Relaxed structures from a DFT study of Br on Se's site in free-standing monolayer InSe

They can include metastable forms and reference structures, such as a clean host or a free molecule. Learned potentials proposed many of the starting structures, and made any amorphous part.

A slab (BrIn72Se71, charge +2, net moment 1 μB), relaxed in r2SCAN+rVV10:
144
Lattice="24.0428 0 0 -12.0214 20.8217 0 0 0 21" pbc="T T F"
Se 0.002 2.314 7.799
Se 4.035 2.305 7.799
Se 8.016 2.317 7.829
Se 12.022 2.318 7.829
Se 16.028 2.316 7.828
Se 20.01 2.305 7.797
Se -2.008 5.812 7.799
Se 2.011 5.812 7.798
Se 6.008 5.782 7.841
Se 18.038 5.782 7.84
Se -4.008 9.255 7.828
Se 0.002 9.258 7.832
Se 4.011 9.255 7.829
Se -6.013 12.723 7.83
Se 6.015 12.723 7.83
Se -8.015 16.193 7.83
Se 8.016 16.192 7.829
Se 12.023 16.199 7.842
Se -9.996 19.646 7.801
Se 9.998 19.646 7.8
Se -6.007 19.664 7.832
Se 6.009 19.663 7.831
Se 10.012 5.775 7.86
Se 14.032 5.775 7.86
Se 8.004 9.254 7.86
Se 12.022 9.255 7.909
Se 16.041 9.254 7.861
Se -2.01 12.717 7.858
Se 2.014 12.717 7.857
Se 10.014 12.735 7.861
Se 14.031 12.736 7.862
Se -4.017 16.192 7.86
Se 0.002 16.195 7.904
Se 4.02 16.191 7.857
Se -2.006 19.677 7.86
Se 2.008 19.676 7.857
In 2.027 3.484 8.997
In 22.018 3.483 8.995
In 12.022 20.797 8.997
In 4.011 -0.001 9.089
In 8.003 0.013 9.116
In 12.023 0.019 9.12
In 16.041 0.012 9.115
In 20.033 -0.002 9.088
In 6.022 3.47 9.11
In 10.02 3.453 9.122
In 14.025 3.452 9.121
In 18.022 3.469 9.108
In 0.002 6.945 9.087
In 8.006 6.936 9.12
In 12.022 6.914 9.121
In 16.039 6.935 9.12
In -4.01 6.952 9.108
In 4.012 6.952 9.109
In -5.994 10.421 9.122
In -2.007 10.395 9.115
In 2.01 10.395 9.116
In 5.997 10.421 9.122
In 9.995 10.425 9.122
In 14.049 10.425 9.122
In -7.997 13.89 9.123
In -4.021 13.872 9.121
In 0.002 13.854 9.117
In 4.024 13.872 9.121
In 7.999 13.89 9.123
In 12.022 13.892 9.121
In -10.01 17.343 9.111
In 10.012 17.342 9.11
In -6.026 17.357 9.116
In -2.025 17.365 9.117
In 2.029 17.365 9.116
In 6.028 17.355 9.115
In 2.204 3.586 11.772
In 21.839 3.586 11.77
In 12.022 20.592 11.772
In 4.01 0.001 11.873
In 8 0.012 11.902
In 12.024 0.019 11.908
In 16.045 0.011 11.901
In 20.036 0 11.872
In 6.036 3.471 11.902
In 10.02 3.453 11.908
In 14.024 3.452 11.907
In 18.009 3.47 11.9
In 0.002 6.941 11.871
In 8.007 6.936 11.909
In 12.022 6.913 11.913
In 16.039 6.936 11.908
In -4.017 6.963 11.9
In 4.02 6.963 11.901
In -5.994 10.422 11.908
In -2.004 10.393 11.902
In 2.008 10.393 11.902
In 5.997 10.422 11.909
In 9.995 10.425 11.914
In 14.05 10.425 11.913
In -7.996 13.89 11.909
In -4.021 13.872 11.908
In 0.002 13.854 11.908
In 4.024 13.872 11.908
In 7.999 13.889 11.909
In 12.022 13.892 11.91
In -10.005 17.331 11.903
In 10.006 17.331 11.902
In -6.027 17.36 11.903
In -2.025 17.365 11.909
In 2.03 17.365 11.908
In 6.029 17.358 11.902
Br 0 2.315 12.981
Se 12.023 9.254 13.127
Se 0.002 16.195 13.122
Se 3.996 2.313 13.173
Se 8.01 2.314 13.197
Se 12.023 2.317 13.201
Se 16.035 2.313 13.195
Se 20.048 2.312 13.171
Se -1.995 5.775 13.169
Se 1.998 5.775 13.171
Se 6.002 5.779 13.18
Se 10.01 5.774 13.173
Se 14.035 5.773 13.171
Se 18.044 5.778 13.179
Se 0.002 9.231 13.172
Se -4.002 9.251 13.196
Se 4.005 9.251 13.197
Se 8.002 9.252 13.173
Se 16.043 9.252 13.171
Se -6.011 12.724 13.202
Se -2.008 12.712 13.168
Se 2.012 12.711 13.168
Se 6.014 12.723 13.203
Se 10.014 12.737 13.173
Se 14.031 12.738 13.173
Se -8.015 16.2 13.198
Se -4.021 16.196 13.166
Se 4.023 16.196 13.168
Se 8.017 16.2 13.197
Se 12.022 16.207 13.182
Se -10.021 19.677 13.171
Se -6.029 19.677 13.175
Se -2.01 19.678 13.166
Se 2.013 19.677 13.167
Se 6.032 19.677 13.173
Se 10.023 19.676 13.17

A slab (BrIn72Se71, charge +1), relaxed in r2SCAN+rVV10:
144
Lattice="24.0428 0 0 -12.0214 20.8217 0 0 0 21" pbc="T T F"
Se 0.001 2.314 7.802
Se 4.041 2.304 7.811
Se 16.021 2.313 7.85
Se 20.005 2.304 7.812
Se -2.011 5.816 7.812
Se 2.012 5.816 7.811
Se 6.018 5.787 7.85
Se -4.01 9.263 7.85
Se 0.001 9.269 7.843
Se 4.012 9.262 7.85
Se -8.008 16.188 7.85
Se 8.01 16.188 7.85
Se -9.995 19.642 7.812
Se 9.995 19.643 7.812
Se -5.998 19.658 7.841
Se -1.999 19.663 7.85
Se 5.999 19.658 7.842
Se 8.024 2.313 7.85
Se 12.023 2.313 7.853
Se 10.022 5.785 7.853
Se 14.023 5.785 7.853
Se 18.027 5.787 7.851
Se 8.017 9.257 7.853
Se 12.023 9.254 7.855
Se 16.028 9.257 7.853
Se -6.008 12.725 7.853
Se -2.003 12.729 7.85
Se 2.005 12.729 7.85
Se 6.011 12.725 7.853
Se 10.018 12.722 7.853
Se 14.027 12.722 7.854
Se -4.003 16.193 7.85
Se 0.001 16.195 7.851
Se 4.005 16.193 7.85
Se 12.023 16.187 7.85
Se 2.001 19.663 7.85
In 2.029 3.484 8.998
In 22.018 3.483 8.999
In 12.02 20.796 9.002
In 12.022 0 9.13
In 16.019 -0.002 9.125
In 6.031 3.476 9.118
In 10.026 3.474 9.13
In 14.018 3.474 9.13
In 18.013 3.475 9.118
In 8.026 6.947 9.129
In 12.022 6.944 9.133
In 16.018 6.948 9.13
In 0 6.959 9.094
In 4.022 6.955 9.117
In 20.022 6.956 9.117
In -2.006 10.422 9.125
In 2.009 10.422 9.125
In 6.019 10.416 9.131
In 10.021 10.41 9.133
In 14.023 10.41 9.133
In 18.026 10.416 9.131
In -8.012 13.874 9.13
In -4.006 13.882 9.13
In 0.001 13.884 9.129
In 4.008 13.882 9.13
In 8.014 13.873 9.131
In 12.022 13.869 9.13
In -6.003 17.344 9.124
In 6.004 17.343 9.125
In 10.013 17.331 9.117
In 14.031 17.331 9.119
In -2 17.35 9.129
In 2.002 17.35 9.129
In -8.001 20.811 9.095
In -3.996 20.819 9.124
In 7.999 20.812 9.096
In 2.209 3.587 11.773
In 21.831 3.589 11.774
In 12.024 20.587 11.776
In 12.023 -0.001 11.916
In 6.044 3.477 11.908
In 10.027 3.474 11.917
In 14.018 3.474 11.917
In 17.999 3.479 11.908
In 8.027 6.948 11.915
In 12.022 6.943 11.92
In 16.017 6.948 11.916
In 0.002 6.952 11.878
In 4.031 6.966 11.907
In 20.015 6.967 11.907
In -6.016 10.417 11.917
In -2.003 10.418 11.911
In 2.005 10.418 11.911
In 6.018 10.416 11.917
In 10.021 10.41 11.92
In 14.024 10.41 11.92
In -8.012 13.874 11.917
In -4.004 13.882 11.917
In 0.001 13.884 11.915
In 4.006 13.882 11.917
In 8.014 13.874 11.918
In 12.022 13.869 11.916
In -6.004 17.347 11.909
In 6.006 17.347 11.91
In 10.01 17.321 11.907
In 14.036 17.321 11.909
In -2 17.351 11.915
In 2.002 17.35 11.915
In -7.997 20.817 11.879
In -3.998 20.819 11.909
In 4.002 20.818 11.91
In 8.003 20.816 11.88
Br 0.002 2.315 12.977
Se 4 2.312 13.171
Se 8.017 2.31 13.192
Se 12.023 2.311 13.196
Se 16.028 2.31 13.192
Se 20.044 2.311 13.173
Se -1.997 5.779 13.171
Se 2 5.778 13.171
Se 6.012 5.785 13.186
Se 10.019 5.783 13.197
Se 14.026 5.783 13.197
Se 18.033 5.785 13.186
Se 0.001 9.24 13.178
Se -4.004 9.258 13.193
Se 4.006 9.257 13.192
Se 8.015 9.255 13.197
Se 12.022 9.254 13.198
Se 16.03 9.255 13.197
Se -6.007 12.726 13.196
Se -2.001 12.723 13.193
Se 2.003 12.723 13.193
Se 6.009 12.726 13.196
Se 10.018 12.725 13.197
Se 14.027 12.725 13.197
Se -8.009 16.196 13.193
Se -4.007 16.197 13.192
Se 0.001 16.195 13.193
Se 4.009 16.197 13.192
Se 8.012 16.196 13.192
Se 12.022 16.195 13.188
Se -10.018 19.674 13.17
Se -6.02 19.672 13.179
Se -2.004 19.665 13.192
Se 2.007 19.665 13.192
Se 6.023 19.671 13.179
Se 10.021 19.673 13.17

A slab (BrIn72Se71, net moment 1 μB), relaxed in r2SCAN+rVV10:
144
Lattice="24.0428 0 0 -12.0214 20.8217 0 0 0 21" pbc="T T F"
Se -0.082 2.266 7.687
Se 19.986 2.303 7.837
Se 9.983 19.627 7.837
Se 4.035 2.313 7.851
Se 8.006 2.322 7.92
Se 12.009 2.317 7.914
Se 16.008 2.313 7.888
Se -2.001 5.812 7.86
Se 2.017 5.808 7.85
Se 10.009 5.784 7.929
Se 14.017 5.786 7.905
Se 18.025 5.79 7.884
Se 4.011 9.242 7.92
Se 8.011 9.246 7.928
Se -4.006 9.262 7.889
Se 0.007 9.264 7.907
Se 12.018 9.252 7.912
Se 16.027 9.257 7.899
Se -6.008 12.726 7.898
Se -2.001 12.728 7.896
Se 2.005 12.72 7.91
Se 6.008 12.712 7.914
Se 10.016 12.716 7.905
Se 14.027 12.721 7.898
Se -8.007 16.191 7.889
Se -4.002 16.195 7.896
Se -0.002 16.194 7.902
Se 4 16.186 7.898
Se 8.004 16.177 7.888
Se 12.023 16.185 7.884
Se -9.992 19.653 7.86
Se -5.998 19.666 7.907
Se -2.006 19.668 7.91
Se 1.992 19.663 7.898
Se 5.987 19.651 7.874
Se 6 5.777 7.975
In 24.026 0.006 9.018
In 1.919 3.422 9.042
In 22.036 3.453 9.018
In 18.012 3.473 9.15
In 10.011 17.332 9.149
In 7.998 20.812 9.118
In 4.014 0.028 9.151
In 8.018 0.016 9.19
In 12.016 0.002 9.184
In 16.017 -0.001 9.162
In 5.977 3.458 9.238
In 10.001 3.467 9.199
In 14.013 3.472 9.179
In -4.01 6.946 9.152
In 0.028 6.932 9.15
In 3.98 6.918 9.237
In 8.012 6.939 9.219
In 12.016 6.94 9.191
In 16.023 6.944 9.171
In -6.009 10.412 9.171
In -2 10.415 9.171
In 2.019 10.406 9.19
In 6 10.398 9.199
In 10.015 10.406 9.191
In 14.024 10.41 9.179
In -8.012 13.881 9.171
In -4.002 13.884 9.173
In 0.002 13.88 9.178
In 4.006 13.876 9.184
In 8.011 13.87 9.179
In 12.022 13.874 9.171
In -10.014 17.346 9.152
In 2 17.349 9.175
In 6.004 17.342 9.162
In -6.005 17.352 9.17
In -2.004 17.353 9.178
In 2.747 3.899 11.644
In 21.943 3.535 11.801
In 12.03 20.706 11.801
In 4.021 0.038 11.937
In 16.032 0.001 11.947
In 20.036 0 11.902
In 18.027 3.476 11.936
In -4.007 6.95 11.938
In 0.04 6.933 11.937
In -10.009 17.347 11.938
In 10.021 17.344 11.936
In 6.013 17.353 11.947
In 8.025 0.01 11.977
In 12.027 0.001 11.969
In 6.044 3.457 12.028
In 10.032 3.469 11.986
In 14.034 3.474 11.963
In 8.029 6.949 12.001
In 12.028 6.942 11.976
In 16.031 6.944 11.956
In 4.012 6.975 12.027
In -6.006 10.412 11.956
In -1.996 10.417 11.953
In 2.018 10.414 11.977
In 6.017 10.423 11.985
In 10.023 10.415 11.976
In 14.029 10.413 11.964
In -8.01 13.884 11.956
In -4.001 13.885 11.958
In 0.003 13.884 11.963
In 4.011 13.885 11.969
In 8.022 13.887 11.963
In 12.026 13.881 11.956
In -6.001 17.355 11.953
In -2 17.352 11.963
In 2.007 17.353 11.96
Br 0.032 2.331 12.992
Se 12.047 2.312 13.249
Se 16.049 2.313 13.227
Se 20.067 2.317 13.178
Se -1.99 5.755 13.182
Se 14.04 5.785 13.242
Se 18.044 5.782 13.22
Se -3.999 9.248 13.227
Se -0.004 9.247 13.222
Se 12.032 9.26 13.247
Se 16.037 9.255 13.235
Se -6.007 12.726 13.231
Se -2.002 12.725 13.237
Se 2.004 12.735 13.245
Se 6.022 12.747 13.249
Se 10.027 12.737 13.242
Se 14.03 12.731 13.235
Se -8.015 16.204 13.227
Se -4.006 16.195 13.237
Se 0.005 16.197 13.238
Se 4.016 16.206 13.236
Se 8.024 16.212 13.227
Se 12.026 16.206 13.22
Se -10.036 19.691 13.182
Se -6.018 19.665 13.222
Se -1.994 19.659 13.245
Se 2.018 19.667 13.236
Se 6.031 19.677 13.21
Se 10.037 19.69 13.178
Se 4.03 2.272 13.313
Se 8.066 2.299 13.294
Se 1.98 5.824 13.313
Se 6.031 5.796 13.279
Se 10.038 5.784 13.264
Se 4.02 9.306 13.294
Se 8.025 9.271 13.264

A slab (BrIn72Se71, net moment 1 μB), relaxed in r2SCAN+rVV10:
144
Lattice="24.0428 0 0 -12.0214 20.8217 0 0 0 21" pbc="T T F"
Se 19.942 2.247 7.537
Se -1.994 5.897 7.544
Se 7.99 2.315 7.736
Se 11.998 2.313 7.713
Se 15.991 2.307 7.684
Se -0.074 2.354 7.718
Se 6 5.788 7.74
Se 10.004 5.785 7.727
Se 14.01 5.786 7.696
Se 18.026 5.787 7.669
Se 4.004 9.246 7.743
Se -4.02 9.291 7.685
Se 0.008 9.277 7.711
Se 8.007 9.255 7.736
Se 12.011 9.259 7.718
Se 16.019 9.265 7.695
Se -6.021 12.745 7.712
Se -2.007 12.742 7.712
Se 2.005 12.73 7.727
Se 6.009 12.724 7.741
Se 10.012 12.727 7.735
Se 14.017 12.733 7.725
Se -8.027 16.214 7.734
Se -4.018 16.206 7.729
Se -0.006 16.198 7.724
Se 4.003 16.19 7.727
Se 8.019 16.198 7.74
Se 12.013 16.199 7.737
Se 5.995 19.645 7.707
Se -6.026 19.674 7.743
Se -2.019 19.669 7.729
Se 1.986 19.659 7.71
Se 3.968 2.32 7.793
Se 1.999 5.767 7.775
Se -10.044 19.693 7.793
Se 10.032 19.673 7.771
In 21.842 3.581 8.844
In 18.035 3.452 8.916
In -3.992 6.948 8.918
In 4.008 -0.001 9.044
In 8.006 0.003 9.013
In 12.014 0.003 8.993
In 16.016 0.002 8.972
In 20.004 0.029 8.959
In -0.028 0.086 9.019
In 1.913 3.449 9.02
In 6.002 3.482 9.022
In 10.005 3.47 8.999
In 14.01 3.473 8.976
In 4.006 6.941 9.03
In 8.009 6.943 9.012
In 12.019 6.942 8.988
In 16.027 6.941 8.955
In -0.042 6.953 8.966
In -2.012 10.422 8.974
In 2 10.42 9.006
In 6.006 10.41 9.016
In 10.015 10.411 9.006
In 14.022 10.41 8.987
In 18.022 10.423 8.975
In -8.021 13.891 8.997
In -4.013 13.886 8.993
In -0.003 13.885 8.998
In 4.002 13.884 9.011
In 8.012 13.883 9.014
In 12.017 13.882 9.009
In 6.002 17.349 9.004
In 10.017 17.349 9.025
In -6.017 17.357 9.013
In -2.008 17.354 9.002
In 1.999 17.353 8.997
In 14.01 17.351 9.019
In -1.925 3.45 11.645
In 20.034 0.041 11.747
In 18.077 3.459 11.705
In -3.981 6.918 11.707
In 16.034 6.936 11.738
In 12.031 0.002 11.778
In 16.032 0.008 11.757
In 2.058 3.484 11.816
In 6.05 3.478 11.803
In 10.034 3.469 11.784
In 14.04 3.471 11.76
In -0.038 6.929 11.755
In 4.012 6.939 11.814
In 8.017 6.943 11.797
In 12.028 6.939 11.773
In -6.006 10.401 11.759
In -2.009 10.407 11.76
In 1.999 10.41 11.789
In 6.008 10.409 11.801
In 10.019 10.409 11.791
In 14.028 10.403 11.773
In -8.006 13.866 11.782
In -4.005 13.874 11.778
In 0 13.879 11.783
In 4.004 13.884 11.795
In 8.013 13.882 11.8
In 12.02 13.874 11.795
In -6.003 17.344 11.799
In -1.998 17.349 11.787
In 10.021 17.343 11.809
In 14.039 17.308 11.801
In 2.007 17.354 11.782
In 6.012 17.359 11.787
In -7.991 20.808 11.824
In -3.997 20.819 11.799
In 12.043 20.752 11.816
Se 16.059 2.325 13.012
Se 20.086 2.347 13.002
Se -2.015 5.747 13.015
Se 14.039 5.785 13.034
Se 18.05 5.773 12.978
Se -4.006 9.23 13.015
Se -0.01 9.241 13.038
Se 16.034 9.241 13.033
Se 2.016 19.671 13.049
Se 6.024 19.685 13.034
Se 4.05 2.316 13.083
Se 8.04 2.311 13.077
Se 12.041 2.316 13.051
Se 1.972 5.785 13.067
Se 6.018 5.787 13.087
Se 10.027 5.784 13.058
Se 3.999 9.254 13.078
Se 8.016 9.256 13.073
Se 12.027 9.25 13.055
Se -6.004 12.708 13.051
Se -2.003 12.715 13.05
Se 2 12.723 13.066
Se 6.008 12.726 13.073
Se 10.017 12.721 13.071
Se 14.029 12.714 13.057
Se -7.998 16.171 13.076
Se -3.998 16.185 13.062
Se 0.006 16.193 13.059
Se 4.009 16.202 13.065
Se 8.011 16.2 13.076
Se 12.023 16.184 13.085
Se -9.994 19.618 13.084
Se -5.99 19.653 13.091
Se -1.989 19.663 13.062
Se 10.002 19.685 13.063
Br 0.328 2.111 13.463

A slab (BrIn72Se71, net moment 1 μB), relaxed in r2SCAN+rVV10:
144
Lattice="24.0428 0 0 -12.0214 20.8217 0 0 0 21" pbc="T T F"
Se 19.98 2.267 7.546
Se -1.992 5.846 7.528
Se -0.004 2.338 7.58
Se 8.01 2.316 7.642
Se 12.013 2.31 7.634
Se 16.007 2.304 7.625
Se 6.025 5.796 7.638
Se 10.025 5.79 7.641
Se 14.025 5.786 7.629
Se 18.03 5.779 7.611
Se -4.012 9.262 7.626
Se 0.01 9.263 7.622
Se 4.013 9.255 7.645
Se 8.022 9.265 7.645
Se 12.026 9.264 7.642
Se 16.03 9.26 7.635
Se -6.018 12.729 7.646
Se -2.008 12.726 7.634
Se 2.002 12.72 7.645
Se 6.011 12.73 7.647
Se 10.02 12.736 7.647
Se 14.024 12.736 7.648
Se -8.022 16.205 7.647
Se -4.016 16.196 7.641
Se -0.01 16.19 7.642
Se 3.995 16.186 7.643
Se 12.013 16.207 7.642
Se 5.987 19.649 7.634
Se -10 19.675 7.629
Se -6.012 19.672 7.639
Se -2.016 19.665 7.646
Se 1.984 19.655 7.636
Se 9.991 19.671 7.633
Se 3.988 2.337 7.704
Se 2.021 5.762 7.69
Se 8.011 16.201 7.652
In 21.971 3.51 8.779
In -0.007 0.03 8.856
In 8.007 0.004 8.924
In 12.011 0 8.915
In 20.005 0.003 8.907
In 1.938 3.444 8.946
In 6.027 3.492 8.925
In 10.019 3.474 8.912
In 14.017 3.472 8.905
In 18.031 3.457 8.874
In -3.993 6.931 8.873
In -0.015 6.948 8.888
In 4.031 6.948 8.927
In 12.032 6.948 8.912
In 16.036 6.939 8.898
In 8.028 6.952 8.918
In -6.008 10.411 8.915
In -2.003 10.408 8.9
In 2.003 10.407 8.919
In 6.016 10.417 8.92
In 10.027 10.422 8.92
In 14.031 10.418 8.917
In -8.015 13.892 8.925
In -4.01 13.881 8.915
In -0.007 13.876 8.916
In 4.002 13.877 8.923
In 8.015 13.887 8.924
In 12.022 13.896 8.922
In -2.012 17.349 8.918
In 1.993 17.346 8.918
In 5.995 17.345 8.919
In -10.027 17.366 8.918
In -6.015 17.358 8.918
In 10.015 17.365 8.922
In -8.007 20.818 8.929
In 3.988 20.815 8.906
In 22.085 3.197 11.578
In 3.988 0.006 11.709
In 8 0.001 11.71
In 23.88 0.18 11.661
In 6.078 3.496 11.705
In 10.041 3.474 11.698
In 14.031 3.47 11.69
In 18.041 3.455 11.661
In -3.951 6.854 11.659
In -0.014 6.895 11.67
In 12.042 6.949 11.697
In 16.048 6.936 11.683
In 4.055 6.97 11.708
In 8.04 6.957 11.704
In -5.991 10.386 11.701
In -2.001 10.388 11.685
In 1.994 10.388 11.704
In 6.023 10.426 11.705
In 10.033 10.426 11.705
In 14.039 10.418 11.703
In -8.016 13.898 11.711
In -4.01 13.873 11.7
In -0.01 13.867 11.701
In 3.996 13.869 11.707
In 8.019 13.895 11.709
In 12.026 13.902 11.708
In -2.015 17.344 11.703
In 1.989 17.342 11.703
In 5.99 17.338 11.703
In -10.048 17.412 11.701
In -6.02 17.358 11.703
In 10.02 17.379 11.708
In -0.013 20.819 11.7
In 3.982 20.814 11.691
In 7.959 20.809 11.697
In 2.118 3.52 11.752
Se -1.96 5.583 12.86
Se 18.055 5.764 12.938
Se -3.983 9.185 12.942
Se -10.129 19.766 12.904
Se 4.09 2.325 12.989
Se 8.049 2.316 12.988
Se 12.034 2.312 12.975
Se 16.033 2.31 12.954
Se 20.017 2.292 12.969
Se 2.034 5.828 12.979
Se 6.044 5.802 12.993
Se 10.039 5.789 12.973
Se 14.044 5.784 12.965
Se -0.011 9.207 12.96
Se 16.039 9.244 12.971
Se 4.02 9.272 12.987
Se 8.028 9.269 12.98
Se 12.034 9.261 12.976
Se -6.011 12.712 12.971
Se -2.011 12.699 12.97
Se 1.991 12.704 12.976
Se 6.014 12.736 12.983
Se 10.025 12.739 12.982
Se 14.026 12.733 12.981
Se -8.041 16.228 12.97
Se -4.02 16.188 12.977
Se -0.014 16.181 12.977
Se 3.989 16.181 12.982
Se 8.013 16.213 12.978
Se 12.018 16.219 12.983
Se 5.97 19.647 12.979
Se -6.031 19.669 12.987
Se -2.017 19.66 12.977
Se 1.984 19.657 12.976
Se 9.986 19.701 12.985
Br 0.349 2.376 13.472

A slab (BrIn72Se71, net moment 1 μB), relaxed in r2SCAN+rVV10:
144
Lattice="24.0428 0 0 -12.0214 20.8217 0 0 0 21" pbc="T T F"
Se 0.002 2.313 7.801
Se 4.044 2.3 7.804
Se 8.025 2.313 7.849
Se 16.019 2.313 7.848
Se 20.001 2.3 7.803
Se -2.01 5.82 7.802
Se 2.012 5.821 7.802
Se 6.019 5.788 7.847
Se 18.025 5.788 7.846
Se -4.01 9.264 7.848
Se 0.001 9.274 7.839
Se 4.013 9.264 7.849
Se -2.003 12.731 7.849
Se 2.005 12.731 7.849
Se -8.008 16.187 7.849
Se -4.001 16.192 7.85
Se 4.003 16.192 7.849
Se 8.009 16.186 7.849
Se 12.023 16.186 7.846
Se -9.99 19.641 7.806
Se 9.99 19.641 7.805
Se -5.994 19.656 7.838
Se -1.997 19.662 7.849
Se 1.999 19.662 7.849
Se 5.994 19.655 7.838
Se 12.023 2.312 7.853
Se 10.022 5.785 7.853
Se 14.022 5.785 7.852
Se 8.018 9.257 7.853
Se 12.023 9.254 7.855
Se 16.027 9.257 7.852
Se -6.008 12.726 7.853
Se 6.01 12.726 7.853
Se 10.018 12.721 7.853
Se 14.027 12.722 7.853
Se 0.001 16.195 7.851
In 2.031 3.486 8.998
In 22.015 3.484 8.997
In 12.02 20.794 9.003
In 12.022 -0.001 9.13
In 6.027 3.474 9.114
In 10.026 3.473 9.13
In 14.019 3.474 9.13
In 18.018 3.474 9.113
In 8.024 6.946 9.127
In 12.022 6.943 9.132
In 16.02 6.947 9.127
In 0 6.959 9.086
In 4.019 6.952 9.113
In 20.025 6.953 9.112
In -6.016 10.416 9.13
In -2.006 10.422 9.123
In 2.008 10.422 9.123
In 6.018 10.416 9.13
In 10.021 10.41 9.132
In 14.024 10.41 9.132
In -8.012 13.874 9.13
In -4.005 13.882 9.13
In 0.001 13.884 9.128
In 4.007 13.882 9.13
In 8.014 13.873 9.131
In 12.022 13.871 9.128
In -6.002 17.344 9.123
In 6.004 17.343 9.123
In 10.014 17.335 9.114
In 14.03 17.335 9.116
In -2 17.35 9.128
In 2.002 17.35 9.128
In -8 20.811 9.089
In -3.997 20.819 9.122
In 3.997 20.819 9.123
In 7.998 20.812 9.088
In 2.185 3.574 11.783
In 21.853 3.576 11.782
In 12.024 20.615 11.786
In 8.023 -0.002 11.91
In 12.023 -0.001 11.917
In 6.044 3.474 11.906
In 10.027 3.473 11.918
In 14.018 3.473 11.918
In 17.999 3.476 11.905
In 0.002 6.948 11.873
In 8.025 6.947 11.915
In 12.022 6.943 11.921
In 16.019 6.947 11.914
In -4.025 6.968 11.904
In 4.027 6.966 11.905
In -6.015 10.417 11.918
In -2.003 10.418 11.91
In 2.006 10.418 11.91
In 6.017 10.417 11.918
In 10.021 10.41 11.921
In 14.024 10.41 11.92
In -8.011 13.874 11.918
In -4.004 13.882 11.918
In 0.001 13.884 11.916
In 4.007 13.882 11.918
In 8.013 13.874 11.919
In 12.023 13.87 11.916
In -6.004 17.347 11.91
In 6.007 17.346 11.91
In 10.008 17.324 11.906
In 14.038 17.323 11.908
In -2 17.351 11.916
In 2.002 17.35 11.916
In -8 20.819 11.876
In 4.002 20.819 11.91
In 8.005 20.818 11.875
Br -0.001 2.318 13.037
Se 4.004 2.312 13.169
Se 8.02 2.309 13.193
Se 12.023 2.311 13.197
Se 16.025 2.309 13.193
Se 20.04 2.311 13.169
Se -1.998 5.782 13.167
Se 2 5.781 13.168
Se 6.011 5.784 13.182
Se 10.019 5.784 13.196
Se 14.027 5.784 13.196
Se 18.034 5.784 13.181
Se 0.001 9.239 13.174
Se -4.005 9.261 13.193
Se 4.007 9.26 13.193
Se 8.015 9.254 13.196
Se 12.023 9.254 13.199
Se 16.03 9.255 13.196
Se -6.007 12.726 13.197
Se -2 12.723 13.193
Se 2.003 12.723 13.193
Se 6.009 12.726 13.197
Se 10.019 12.725 13.196
Se 14.027 12.725 13.196
Se -8.007 16.193 13.194
Se -4.006 16.197 13.193
Se 0.001 16.195 13.194
Se 4.008 16.197 13.193
Se 8.01 16.194 13.193
Se 12.022 16.196 13.184
Se -10.016 19.672 13.168
Se -6.02 19.672 13.177
Se -2.004 19.664 13.193
Se 2.006 19.664 13.193
Se 6.023 19.671 13.176
Se 10.018 19.671 13.167
